Relaxed point defects in Y6WO12 (R-3)

Each is one defect in a periodic cell, named by the atoms that it adds and removes. Nearby atoms may have rearranged, and its site needn't be the most stable one. Unless it was free, the lattice is the bulk crystal's, which may come from another functional.

One O vacancy (O47W4Y24, charge +2), loosely relaxed in r2SCAN:
75
Lattice="-4.8807 -8.4536 0 4.8807 -8.4536 0 0 -5.6357 12.4326" pbc="T T T"
W -0.001 -0.02 0.005
Y 0.797 -13.484 0.225
Y -2.303 -10.905 0.168
Y 1.448 -9.519 0.183
O -1.256 -12.87 0.649
O -0.772 -9.403 0.624
O 1.997 -11.6 0.7
O 0.508 -1.566 1.049
O 3.308 -8.15 1.107
O -3.781 -7.255 1.072
O -0.455 -4.185 2.021
O -1.051 -6.871 2.085
O 1.766 -6.031 2.191
O -2.048 -11.01 2.474
O 1.24 -9.689 2.514
O 0.687 -13.324 2.611
Y -1.494 -12.962 2.907
Y 2.243 -11.68 2.932
Y -0.837 -9.156 2.873
W 0.091 -5.619 3.136
Y 1.788 -15.118 3.215
Y 2.52 -8.172 3.239
Y -4.074 -10.573 3.307
O 3.595 -10.111 3.706
O -2.858 -8.738 3.701
O 0.508 -7.237 4.134
O -1.498 -5.281 4.17
O 1.132 -4.395 4.153
O -0.583 -9.816 5.106
O -1.035 -12.594 5.158
O 1.607 -11.614 5.173
O 1.167 -15.215 5.399
O 2.983 -8.011 5.427
O -4.116 -10.328 5.571
Y 3.434 -10.19 5.997
Y -2.635 -8.787 5.973
W -0.004 -11.26 6.195
Y -0.766 -14.657 6.272
Y 2.585 -13.693 6.403
Y 0.863 -7.718 6.415
Y -3.459 -12.267 6.46
O 4.07 -12.152 6.826
O -1.254 -7.245 6.767
O -2.859 -14.332 6.87
O 1.091 -10.007 7.183
O 0.52 -12.822 7.271
O -1.59 -10.968 7.252
O 1.55 -17.181 8.232
O -1.084 -18.085 8.25
O -0.523 -15.279 8.367
O 2.846 -13.82 8.671
O -3.656 -12.46 8.714
O 0.765 -7.525 8.676
Y 4.022 -11.939 9.103
Y -1.458 -7.432 9.077
Y -2.629 -14.443 9.161
W 0 -16.935 9.359
Y 0.826 -13.443 9.548
Y -2.269 -10.94 9.546
Y 1.416 -9.479 9.522
O -0.807 -9.373 9.943
O -1.25 -12.887 9.972
O 2.021 -11.537 9.955
O 0.508 -18.45 10.379
O -1.621 -16.596 10.362
O 1.092 -15.714 10.392
O -0.52 -20.986 11.427
O 3.781 -15.297 11.398
O -3.285 -14.431 11.409
O 0.805 -13.176 11.84
O -2.054 -11.014 11.815
O 1.224 -9.661 11.804
Y -1.423 -13.071 12.224
Y 2.28 -11.618 12.216
Y -0.86 -9.137 12.208

One O vacancy (O47W4Y24, charge +1, atomic moments summing to 1 μB), loosely relaxed in r2SCAN:
75
Lattice="-4.8807 -8.4536 0 4.8807 -8.4536 0 0 -5.6357 12.4326" pbc="T T T"
Y 0.803 -13.473 0.227
Y -2.3 -10.902 0.174
Y 1.442 -9.526 0.199
O -1.244 -12.857 0.63
O -0.766 -9.411 0.607
O 1.99 -11.606 0.69
O 0.523 -1.558 1.035
O 3.309 -8.173 1.086
O -3.804 -7.243 1.056
O -1.061 -6.911 2.065
O -0.481 -4.055 2.084
O 1.852 -6.045 2.203
O -2.043 -10.985 2.458
O 1.245 -9.695 2.495
O 0.679 -13.319 2.596
Y -1.49 -12.944 2.906
Y 2.294 -11.711 2.941
Y -0.825 -9.125 2.873
W 0.104 -5.628 3.133
Y 1.771 -15.118 3.219
Y 2.512 -8.164 3.249
Y -4.09 -10.618 3.297
O 3.596 -10.087 3.729
O -2.861 -8.748 3.711
O 0.522 -7.291 4.128
O -1.606 -5.261 4.136
O 1.186 -4.352 4.144
O -0.581 -9.799 5.129
O -1.009 -12.595 5.169
O 1.605 -11.578 5.181
O 1.143 -15.235 5.41
O 2.975 -8.019 5.452
O -4.124 -10.324 5.583
Y 3.436 -10.192 5.994
Y -2.641 -8.79 5.964
W -0.002 -11.254 6.207
Y -0.784 -14.664 6.255
Y 2.589 -13.695 6.367
Y -3.477 -12.273 6.429
Y 0.845 -7.727 6.393
O 4.064 -12.158 6.825
O -1.267 -7.246 6.769
O -2.87 -14.335 6.865
O 1.074 -9.999 7.214
O 0.539 -12.81 7.281
O -1.601 -10.978 7.253
O 1.558 -17.193 8.242
O -1.079 -18.099 8.255
O -0.53 -15.299 8.351
O 2.849 -13.827 8.672
O -3.66 -12.463 8.711
O 0.762 -7.523 8.679
Y 4.016 -11.946 9.103
Y -1.454 -7.438 9.08
Y -2.631 -14.44 9.157
W -0.001 -16.936 9.358
Y -2.274 -10.939 9.544
Y 1.409 -9.479 9.534
Y 0.84 -13.433 9.554
O -0.806 -9.378 9.949
O -1.241 -12.887 9.962
O 2.02 -11.536 9.958
O 0.512 -18.452 10.378
O -1.622 -16.599 10.357
O 1.082 -15.71 10.387
O -0.538 -20.999 11.406
O 3.798 -15.318 11.386
O -3.274 -14.418 11.401
O 0.814 -13.18 11.838
O -2.051 -11.017 11.813
O 1.226 -9.668 11.815
Y -1.412 -13.071 12.239
Y 2.28 -11.621 12.256
Y -0.851 -9.147 12.251
W -0.003 -5.657 12.428

One Y vacancy (O48W4Y23, charge -3), loosely relaxed in r2SCAN:
75
Lattice="-4.8807 -8.4536 0 4.8807 -8.4536 0 0 -5.6357 12.4326" pbc="T T T"
Y 0.849 -13.42 0.23
Y -2.262 -10.956 0.226
Y 1.442 -9.486 0.229
O -1.235 -12.925 0.642
O 2.038 -11.544 0.638
O -0.787 -9.391 0.624
O 3.274 -8.175 0.971
O -3.768 -7.234 0.987
O 0.557 -1.545 1.04
O -1.087 -6.863 2.039
O 1.55 -5.942 2.011
O -0.524 -4.068 2.034
O 0.795 -13.133 2.505
O -1.998 -11.027 2.467
O 1.237 -9.671 2.488
Y 2.303 -11.647 2.934
Y -0.833 -9.134 2.939
Y -1.437 -13.126 2.972
W -0.022 -5.64 3.09
O -0.769 -15.129 3.348
Y -4.018 -10.632 3.32
Y 1.362 -15.125 3.359
Y 2.6 -8.121 3.385
O 3.68 -10.105 3.695
O -2.863 -8.75 3.682
O 0.461 -7.152 4.134
O -1.588 -5.227 4.126
O 1.12 -4.42 4.113
O -1.05 -12.245 5.076
O 1.621 -11.554 5.195
O -0.531 -9.585 5.243
O 1.313 -15.28 5.506
O 2.638 -8.371 5.487
O -4.071 -10.363 5.579
Y 3.456 -10.234 5.999
Y -2.647 -8.73 5.987
W -0.013 -11.252 6.248
Y 2.48 -13.726 6.419
Y -3.377 -12.35 6.394
Y 0.818 -7.775 6.425
O -2.989 -14.371 6.848
O 4.091 -12.238 6.831
O -1.283 -7.229 6.9
O -1.606 -10.973 7.304
O 1.066 -9.97 7.308
O 0.587 -12.638 7.372
O -1.031 -18.132 8.281
O 1.614 -17.258 8.307
O -0.456 -15.314 8.495
O 2.829 -13.826 8.729
O -3.635 -12.443 8.698
O 0.792 -7.515 8.777
Y -2.577 -14.419 8.977
Y 4.043 -11.953 9.075
Y -1.436 -7.437 9.118
W 0.016 -16.894 9.342
Y 0.813 -13.447 9.547
Y -2.303 -10.899 9.538
Y 1.448 -9.48 9.527
O -1.259 -12.872 9.957
O 2.042 -11.542 9.97
O -0.775 -9.401 9.955
O 0.566 -18.473 10.424
O -1.568 -16.713 10.44
O 1.162 -15.738 10.443
O -3.269 -14.427 11.343
O -0.519 -21.024 11.351
O 3.862 -15.359 11.361
O 0.774 -13.172 11.813
O -2.006 -11.007 11.834
O 1.242 -9.68 11.835
Y -1.476 -13.091 12.211
Y 2.3 -11.654 12.229
Y -0.825 -9.121 12.226
W -4.859 -14.101 12.407

One Y vacancy (O48W4Y23, charge -2, atomic moments summing to 0.9 μB), loosely relaxed in r2SCAN:
75
Lattice="-4.8807 -8.4536 0 4.8807 -8.4536 0 0 -5.6357 12.4326" pbc="T T T"
Y 0.849 -13.422 0.221
Y -2.274 -10.947 0.222
Y 1.442 -9.486 0.239
O -1.233 -12.912 0.634
O 2.041 -11.543 0.639
O -0.788 -9.392 0.629
O 3.278 -8.174 0.989
O -3.778 -7.234 0.997
O 0.55 -1.549 1.045
O -1.082 -6.852 2.042
O 1.568 -5.959 2.045
O -0.523 -4.057 2.056
O 0.796 -13.123 2.504
O -2.02 -11.018 2.475
O 1.236 -9.656 2.497
Y 2.295 -11.622 2.929
Y -0.846 -9.136 2.942
Y -1.428 -13.108 2.957
W -0.027 -5.638 3.103
Y -4.046 -10.621 3.315
O -0.759 -15.115 3.367
Y 1.38 -15.117 3.359
Y 2.583 -8.065 3.358
O -2.874 -8.746 3.696
O 3.646 -10.059 3.753
O -1.594 -5.25 4.142
O 1.1 -4.412 4.137
O 0.465 -7.154 4.151
O -1.066 -12.281 5.096
O 1.607 -11.557 5.193
O -0.539 -9.6 5.238
O 1.291 -15.26 5.514
O -4.077 -10.372 5.595
O 2.706 -8.228 5.553
Y 3.436 -10.224 6.031
Y -2.672 -8.717 5.989
W -0.025 -11.27 6.241
Y 2.476 -13.718 6.415
Y -3.368 -12.326 6.358
Y 0.742 -7.856 6.417
O -2.904 -14.463 6.782
O 4.094 -12.212 6.819
O -1.295 -7.223 6.892
O -1.616 -10.959 7.294
O 1.096 -9.969 7.281
O 0.581 -12.621 7.386
O -1.026 -18.138 8.274
O 1.621 -17.253 8.302
O -0.439 -15.335 8.438
O -3.606 -12.551 8.631
O 2.841 -13.819 8.721
O 0.784 -7.513 8.735
Y -2.519 -14.498 9.054
Y 4.071 -11.958 9.087
Y -1.444 -7.433 9.121
W 0.023 -16.891 9.321
Y -2.301 -10.931 9.531
Y 1.442 -9.491 9.522
Y 0.843 -13.435 9.562
O -0.783 -9.412 9.938
O -1.248 -12.903 9.963
O 2.065 -11.54 9.967
O 0.56 -18.515 10.384
O -1.594 -16.655 10.391
O 1.135 -15.737 10.444
O -0.516 -21.029 11.356
O 3.856 -15.355 11.364
O -3.261 -14.435 11.358
O 0.782 -13.167 11.819
O -2.008 -11.01 11.819
O 1.242 -9.677 11.821
Y -1.467 -13.086 12.223
Y 2.307 -11.645 12.233
Y -0.828 -9.126 12.223
W -4.861 -14.102 12.417

One W vacancy (O48W3Y24, charge -6), loosely relaxed in r2SCAN:
75
Lattice="-4.8807 -8.4536 0 4.8807 -8.4536 0 0 -5.6357 12.4326" pbc="T T T"
Y 0.802 -13.537 0.185
Y -2.366 -10.83 0.186
Y 1.563 -9.44 0.185
O -1.263 -12.838 0.712
O 1.992 -11.578 0.714
O -0.729 -9.392 0.715
O 2.789 -7.915 1.128
O -3.372 -6.911 1.127
O 0.58 -2.082 1.129
O -0.877 -6.951 2.101
O 1.573 -5.733 2.096
O -0.701 -4.22 2.099
O 0.715 -13.11 2.63
O -1.947 -10.972 2.628
O 1.235 -9.739 2.634
Y -1.451 -13.038 2.89
Y 2.256 -11.651 2.893
Y -0.803 -9.13 2.891
W 0 -5.636 3.098
Y 1.424 -15.102 3.235
Y -4.027 -10.595 3.237
Y 2.602 -8.122 3.236
O -0.805 -15.03 3.757
O 3.658 -10.085 3.757
O -2.853 -8.697 3.759
O 0.625 -7.166 4.205
O -1.638 -5.407 4.203
O 1.012 -4.332 4.207
O -1.078 -12.495 5.181
O 1.601 -11.593 5.185
O -0.521 -9.721 5.185
O 1.206 -15.311 5.66
O -4.096 -10.299 5.66
O 2.891 -8.207 5.657
Y -0.862 -14.765 6.01
Y 3.464 -10.267 6.009
Y -2.596 -8.78 6.013
W -0.001 -11.271 6.214
Y 2.595 -13.762 6.417
Y -3.464 -12.274 6.42
Y 0.861 -7.777 6.42
O -2.892 -14.335 6.773
O 4.095 -12.243 6.768
O -1.207 -7.231 6.77
O 0.52 -12.82 7.244
O -1.601 -10.949 7.244
O 1.077 -10.046 7.249
O -1.012 -18.209 8.222
O 1.637 -17.135 8.226
O -0.626 -15.376 8.225
O 2.852 -13.845 8.671
O -3.659 -12.456 8.672
O 0.804 -7.512 8.672
Y -2.603 -14.42 9.193
Y 4.026 -11.947 9.192
Y -1.425 -7.44 9.195
W -0.001 -16.906 9.331
Y 0.801 -13.412 9.538
Y -2.258 -10.891 9.537
Y 1.45 -9.504 9.54
O -1.236 -12.802 9.796
O 1.946 -11.57 9.802
O -0.716 -9.432 9.8
O 0.7 -18.321 10.331
O -1.574 -16.809 10.334
O 0.877 -15.59 10.328
O -0.581 -20.461 11.3
O 3.371 -15.63 11.303
O -2.791 -14.627 11.302
O 0.729 -13.15 11.715
O -1.992 -10.963 11.715
O 1.262 -9.703 11.718
Y -1.563 -13.102 12.244
Y 2.366 -11.712 12.243
Y -0.803 -9.004 12.244

One W vacancy (O48W3Y24, charge -5, atomic moments summing to 0.8 μB), loosely relaxed in r2SCAN:
75
Lattice="-4.8807 -8.4536 0 4.8807 -8.4536 0 0 -5.6357 12.4326" pbc="T T T"
Y 0.792 -13.523 0.17
Y -2.367 -10.841 0.199
Y 1.53 -9.434 0.21
O -1.264 -12.838 0.705
O 1.992 -11.57 0.691
O -0.74 -9.39 0.709
O 2.811 -7.91 1.121
O -3.384 -6.963 1.102
O 0.557 -2.068 1.119
O -0.923 -6.939 2.094
O 1.569 -5.769 2.091
O -0.695 -4.219 2.094
O 0.731 -13.133 2.592
O -1.958 -10.978 2.613
O 1.232 -9.731 2.615
Y -1.449 -13.047 2.883
Y 2.255 -11.648 2.887
Y -0.813 -9.131 2.893
W -0.006 -5.639 3.102
Y -4.034 -10.599 3.243
Y 1.422 -15.107 3.266
Y 2.602 -8.126 3.258
O -0.8 -15.03 3.756
O 3.65 -10.088 3.756
O -2.859 -8.703 3.754
O 0.605 -7.178 4.193
O -1.64 -5.402 4.2
O 1.013 -4.345 4.197
O -1.079 -12.494 5.177
O 1.598 -11.595 5.18
O -0.521 -9.72 5.184
O 1.213 -15.307 5.645
O -4.097 -10.306 5.649
O 2.888 -8.203 5.65
Y -0.857 -14.762 6.013
Y 3.46 -10.265 6.01
Y -2.597 -8.788 6.01
W -0.001 -11.271 6.214
Y 2.596 -13.753 6.418
Y -3.461 -12.276 6.419
Y 0.858 -7.78 6.417
O -2.888 -14.339 6.781
O 4.096 -12.236 6.779
O -1.213 -7.234 6.784
O 0.52 -12.822 7.245
O -1.599 -10.946 7.249
O 1.077 -10.047 7.252
O -1.012 -18.196 8.232
O 1.641 -17.14 8.228
O -0.604 -15.364 8.239
O 2.858 -13.839 8.675
O -3.651 -12.455 8.674
O 0.799 -7.511 8.674
Y -2.602 -14.416 9.174
Y 4.032 -11.943 9.189
Y -1.422 -7.433 9.158
W 0.008 -16.904 9.328
Y 0.811 -13.412 9.537
Y -2.255 -10.894 9.542
Y 1.448 -9.494 9.546
O -1.233 -12.811 9.814
O 1.953 -11.563 9.814
O -0.734 -9.405 9.84
O 0.697 -18.323 10.335
O -1.567 -16.775 10.339
O 0.929 -15.605 10.337
O -0.562 -20.472 11.308
O 3.386 -15.571 11.332
O -2.811 -14.634 11.306
O 0.736 -13.153 11.722
O -1.992 -10.973 11.737
O 1.263 -9.702 11.724
Y -1.538 -13.108 12.223
Y 2.366 -11.699 12.227
Y -0.794 -9.025 12.261

One interstitial O atom (O49W4Y24, charge -2), loosely relaxed in r2SCAN:
77
Lattice="-4.8807 -8.4536 0 4.8807 -8.4536 0 0 -5.6357 12.4326" pbc="T T T"
Y 0.815 -13.427 0.211
Y -2.279 -10.901 0.21
Y 1.452 -9.487 0.211
O -1.265 -12.887 0.593
O 2.03 -11.555 0.591
O -0.776 -9.369 0.59
O 3.28 -8.136 1.039
O -3.809 -7.23 1.043
O 0.523 -1.543 1.041
O -1.094 -6.825 2.147
O -0.489 -4.092 2.146
O 1.573 -5.989 2.151
O 0.747 -13.158 2.426
O -2.009 -10.974 2.428
O 1.257 -9.684 2.428
Y -1.49 -13.057 2.896
Y 2.291 -11.669 2.894
Y -0.806 -9.089 2.893
Y 1.449 -15.11 3.282
Y -4.055 -10.61 3.281
Y 2.596 -8.09 3.28
W -0.003 -5.638 3.429
O -0.765 -15.02 3.723
O 3.626 -10.052 3.724
O -2.869 -8.736 3.727
O 0.525 -7.443 3.99
O -1.829 -5.191 3.989
O 1.293 -4.274 3.987
O -0.992 -12.533 5.13
O 1.586 -11.498 5.13
O -0.599 -9.785 5.129
O 0.001 -5.636 5.452
O 1.316 -15.308 5.591
O -4.152 -10.394 5.593
O 2.835 -8.113 5.589
Y -0.74 -14.702 5.996
Y 3.34 -10.196 5.994
Y -2.602 -8.917 5.996
W -0.001 -11.272 6.207
Y 2.798 -13.841 6.382
Y -3.631 -12.41 6.384
Y 0.828 -7.56 6.383
O -2.664 -14.307 6.959
O 3.959 -12.059 6.959
O -1.299 -7.446 6.959
O 0.55 -12.815 7.249
O -1.607 -10.975 7.253
O 1.06 -10.028 7.251
O -1.14 -18.061 8.3
O 1.569 -17.317 8.304
O -0.433 -15.343 8.301
O 2.895 -13.848 8.719
O -3.68 -12.494 8.724
O 0.785 -7.476 8.722
Y -2.554 -14.44 9.153
Y 4.018 -11.899 9.151
Y -1.462 -7.476 9.151
W -0.002 -16.908 9.325
Y 0.856 -13.424 9.503
Y -2.295 -10.935 9.503
Y 1.429 -9.455 9.505
O -1.221 -12.872 9.961
O 1.998 -11.528 9.965
O -0.782 -9.413 9.962
O 0.482 -18.475 10.38
O -1.601 -16.544 10.379
O 1.111 -15.704 10.38
O -0.556 -21 11.403
O 3.823 -15.338 11.401
O -3.273 -14.38 11.402
O 0.79 -13.169 11.804
O -2.041 -11.007 11.801
O 1.246 -9.642 11.803
Y -1.408 -13.03 12.288
Y 2.229 -11.616 12.291
Y -0.822 -9.17 12.291
W -0.001 -5.635 12.419

One interstitial O atom (O49W4Y24, charge -1, atomic moments summing to 0.9 μB), loosely relaxed in r2SCAN:
77
Lattice="-4.8807 -8.4536 0 4.8807 -8.4536 0 0 -5.6357 12.4326" pbc="T T T"
Y 0.839 -13.434 0.216
Y -2.27 -10.901 0.209
Y 1.457 -9.486 0.206
O -1.237 -12.885 0.611
O 2.041 -11.552 0.605
O -0.768 -9.362 0.599
O 3.286 -8.139 1.036
O 0.529 -1.552 1.046
O -3.798 -7.245 1.057
O -1.058 -6.8 2.119
O 1.6 -5.977 2.103
O -0.491 -4.116 2.142
O -1.981 -10.964 2.437
O 1.262 -9.693 2.443
O 0.81 -13.172 2.464
Y -1.44 -13.044 2.891
Y 2.302 -11.637 2.899
Y -0.799 -9.081 2.891
Y 1.44 -15.133 3.312
Y -4.028 -10.615 3.286
Y 2.627 -8.117 3.282
W 0.084 -5.642 3.301
O -0.764 -15.021 3.72
O 3.648 -10.061 3.73
O -2.849 -8.739 3.74
O 0.584 -7.415 3.983
O 1.334 -4.289 3.978
O -1.741 -5.231 4.076
O -0.974 -12.527 5.132
O 1.596 -11.525 5.158
O -0.573 -9.75 5.16
O -0.098 -5.591 5.337
O 1.269 -15.299 5.604
O -4.15 -10.382 5.595
O 2.816 -8.138 5.595
Y -0.801 -14.724 5.995
Y 3.356 -10.205 6.006
Y -2.621 -8.88 6.009
W -0.01 -11.266 6.209
Y -3.627 -12.362 6.403
Y 0.776 -7.658 6.379
Y 2.649 -13.79 6.494
O -2.79 -14.334 6.874
O 3.96 -12.081 6.962
O -1.327 -7.392 6.956
O -1.635 -11 7.236
O 0.552 -12.817 7.27
O 1.04 -10.023 7.264
O -1.133 -18.075 8.296
O 1.563 -17.297 8.301
O -0.486 -15.349 8.284
O 2.872 -13.838 8.747
O -3.676 -12.488 8.702
O 0.77 -7.496 8.702
Y -2.585 -14.442 9.123
Y 4.026 -11.892 9.164
Y -1.469 -7.468 9.156
W -0.014 -16.904 9.326
Y 0.836 -13.418 9.535
Y -2.3 -10.933 9.513
Y 1.434 -9.456 9.519
O -1.243 -12.882 9.956
O 2 -11.526 9.965
O -0.782 -9.411 9.955
O 0.483 -18.469 10.38
O -1.609 -16.55 10.376
O 1.084 -15.695 10.379
O -0.532 -21 11.406
O 3.826 -15.335 11.396
O -3.277 -14.395 11.387
O 0.792 -13.16 11.813
O -2.032 -11.003 11.797
O 1.253 -9.645 11.813
Y -1.421 -13.037 12.266
Y 2.265 -11.618 12.256
Y -0.819 -9.155 12.266
W -4.873 -14.097 12.424

One interstitial Y atom (O48W4Y25, charge +3), loosely relaxed in r2SCAN:
77
Lattice="-4.8807 -8.4536 0 4.8807 -8.4536 0 0 -5.6357 12.4326" pbc="T T T"
W -0.002 -16.906 0.009
Y 0.825 -13.422 0.23
Y -2.278 -10.905 0.229
Y 1.446 -9.479 0.23
O -1.251 -12.878 0.62
O 2.021 -11.547 0.62
O -0.772 -9.38 0.619
O 3.292 -8.125 1.045
O -3.806 -7.241 1.048
O 0.509 -1.538 1.046
O -1.077 -6.844 2.059
O 1.59 -5.962 2.062
O -0.512 -4.096 2.059
O 0.772 -13.159 2.488
O -2.021 -10.991 2.486
O 1.251 -9.661 2.486
Y -1.448 -13.06 2.877
Y 2.276 -11.633 2.877
Y -0.825 -9.117 2.876
W 0.001 -5.634 3.097
Y 1.423 -15.119 3.267
Y -4.046 -10.582 3.265
Y 2.618 -8.107 3.264
O -0.802 -15.013 3.737
O 3.641 -10.089 3.734
O -2.84 -8.705 3.737
O 0.522 -7.21 4.129
O -1.622 -5.301 4.131
O 1.102 -4.396 4.13
O -1.097 -12.482 5.202
O 1.6 -11.614 5.203
O -0.499 -9.714 5.199
O 1.198 -15.263 5.59
O -4.053 -10.313 5.586
O 2.857 -8.239 5.586
Y -0.911 -14.822 5.967
Y 3.533 -10.284 5.964
Y -2.618 -8.712 5.968
Y 2.362 -13.57 6.218
Y -3.178 -12.169 6.221
Y 0.812 -8.071 6.218
W 0 -11.269 6.274
O -2.961 -14.356 6.761
O 4.147 -12.29 6.766
O -1.192 -7.172 6.775
O 0.499 -12.799 7.301
O -1.574 -10.934 7.297
O 1.073 -10.071 7.301
Y 0.001 -5.635 7.771
O -1.075 -18.105 8.238
O 1.573 -17.24 8.241
O -0.503 -15.377 8.24
O 2.955 -13.821 8.768
O -3.686 -12.555 8.767
O 0.735 -7.431 8.776
W -0.001 -16.907 9.264
Y -2.365 -14.605 9.328
Y 4.071 -11.654 9.317
Y -1.702 -7.552 9.315
Y 0.911 -13.353 9.573
Y -2.263 -11.01 9.57
Y 1.348 -9.439 9.573
O -1.197 -12.912 9.952
O 2.026 -11.484 9.953
O -0.828 -9.408 9.951
O 0.499 -18.464 10.338
O -1.598 -16.563 10.338
O 1.098 -15.695 10.336
O -0.521 -20.966 11.409
O 3.781 -15.325 11.406
O -3.255 -14.421 11.413
O 0.803 -13.162 11.803
O -2.041 -11.016 11.801
O 1.24 -9.634 11.804
Y -1.424 -13.054 12.274
Y 2.263 -11.615 12.276
Y -0.833 -9.141 12.272

One interstitial W atom (O48W5Y24, charge +6), loosely relaxed in r2SCAN:
77
Lattice="-4.8807 -8.4536 0 4.8807 -8.4536 0 0 -5.6357 12.4326" pbc="T T T"
W -0.001 -16.906 0.072
Y 0.834 -13.401 0.231
Y -2.264 -10.926 0.233
Y 1.424 -9.486 0.232
O -1.249 -12.887 0.619
O 2.027 -11.544 0.618
O -0.781 -9.375 0.616
O 3.292 -8.109 1.054
O -3.792 -7.25 1.059
O 0.496 -1.546 1.056
O -1.09 -6.835 2.047
O 1.589 -5.978 2.051
O -0.496 -4.087 2.05
O 0.781 -13.164 2.492
O -2.027 -10.995 2.488
O 1.248 -9.653 2.488
Y -1.425 -13.053 2.874
Y 2.264 -11.613 2.873
Y -0.835 -9.138 2.875
W 0.001 -5.634 3.034
Y 1.429 -15.133 3.244
Y -4.055 -10.583 3.243
Y 2.622 -8.101 3.243
O -0.787 -15.022 3.763
O 3.644 -10.071 3.765
O -2.856 -8.716 3.769
O 0.51 -7.227 4.089
O -1.632 -5.28 4.09
O 1.122 -4.399 4.092
O -1.045 -12.538 5.24
O 1.622 -11.545 5.24
O -0.57 -9.732 5.236
O 1.22 -15.266 5.642
O -4.069 -10.332 5.639
O 2.847 -8.215 5.637
Y -0.87 -14.824 5.953
Y 3.511 -10.247 5.953
Y -2.639 -8.743 5.955
Y 2.372 -13.532 6.077
Y -3.144 -12.196 6.078
Y 0.772 -8.086 6.076
W 0.001 -11.269 6.325
O 1.597 -5.926 6.741
O -1.056 -6.883 6.755
O -0.553 -4.096 6.753
O 0.589 -12.778 7.327
O -1.601 -11.017 7.324
O 1.012 -10.006 7.327
W -0.001 -5.636 7.769
O -1.014 -18.17 8.212
O 1.599 -17.159 8.214
O -0.591 -15.398 8.211
O 3.28 -13.797 8.795
O -3.824 -12.843 8.785
O 0.555 -7.17 8.788
W -0.002 -16.907 9.215
Y -2.368 -14.644 9.467
Y 4.107 -11.637 9.46
Y -1.738 -7.526 9.459
Y 0.87 -13.353 9.586
Y -2.241 -10.978 9.584
Y 1.371 -9.476 9.586
O -1.219 -12.907 9.898
O 2.033 -11.508 9.902
O -0.812 -9.389 9.899
O 0.569 -18.446 10.301
O -1.621 -16.632 10.301
O 1.045 -15.638 10.299
O -0.509 -20.95 11.448
O 3.761 -15.323 11.445
O -3.246 -14.442 11.451
O 0.787 -13.153 11.776
O -2.024 -11.006 11.771
O 1.237 -9.651 11.774
Y -1.429 -13.043 12.294
Y 2.259 -11.62 12.295
Y -0.825 -9.139 12.296

One interstitial W atom (O48W5Y24, charge +5, atomic moments summing to 0.9 μB), loosely relaxed in r2SCAN:
77
Lattice="-4.8807 -8.4536 0 4.8807 -8.4536 0 0 -5.6357 12.4326" pbc="T T T"
W 4.865 -8.452 0.054
Y 0.827 -13.408 0.233
Y -2.273 -10.917 0.238
Y 1.436 -9.487 0.229
O -1.255 -12.882 0.622
O 2.03 -11.548 0.611
O -0.773 -9.383 0.616
O 3.283 -8.115 1.052
O -3.809 -7.251 1.062
O 0.494 -1.54 1.059
O -1.073 -6.835 2.045
O -0.495 -4.092 2.047
O 1.598 -5.971 2.055
O 0.772 -13.157 2.49
O -2.03 -10.991 2.495
O 1.254 -9.657 2.485
Y -1.437 -13.053 2.878
Y 2.273 -11.623 2.868
Y -0.827 -9.131 2.873
W 0.016 -5.634 3.052
Y 1.419 -15.122 3.248
Y -4.053 -10.569 3.261
Y 2.613 -8.106 3.267
O -0.8 -15.019 3.759
O 3.636 -10.077 3.771
O -2.841 -8.699 3.761
O 0.504 -7.227 4.105
O -1.633 -5.286 4.088
O 1.107 -4.391 4.114
O 1.615 -11.583 5.216
O -0.546 -9.741 5.232
O -1.082 -12.54 5.252
O 1.195 -15.255 5.618
O -4.063 -10.294 5.622
O 2.838 -8.218 5.644
Y -0.889 -14.818 5.961
Y 3.516 -10.262 5.979
Y -2.627 -8.707 5.966
Y 2.426 -13.561 6.101
Y 0.757 -8.092 6.147
Y -3.186 -12.153 6.156
W 0.014 -11.294 6.313
O 1.552 -5.907 6.694
O 4.278 -12.419 6.819
O -1.129 -6.987 6.801
O 0.602 -12.805 7.315
O -1.57 -11.011 7.335
O 1.052 -10.053 7.311
W 0 -5.635 7.77
O -1.052 -18.123 8.227
O 1.57 -17.166 8.204
O -0.602 -15.371 8.224
O -3.752 -12.735 8.737
O 0.603 -7.304 8.72
O 3.328 -13.814 8.844
W -0.013 -16.882 9.226
Y -2.427 -14.616 9.438
Y 4.124 -11.63 9.391
Y -1.694 -7.569 9.382
Y 0.888 -13.357 9.578
Y -2.254 -11.015 9.573
Y 1.365 -9.46 9.56
O -1.195 -12.922 9.921
O 2.043 -11.505 9.895
O -0.817 -9.428 9.917
O 0.546 -18.435 10.307
O -1.614 -16.593 10.322
O 1.082 -15.636 10.285
O -0.504 -20.949 11.433
O 3.773 -15.331 11.425
O -3.247 -14.435 11.452
O 0.8 -13.156 11.78
O -2.04 -11.023 11.778
O 1.245 -9.646 11.768
Y -1.419 -13.052 12.291
Y 2.268 -11.616 12.272
Y -0.827 -9.153 12.278
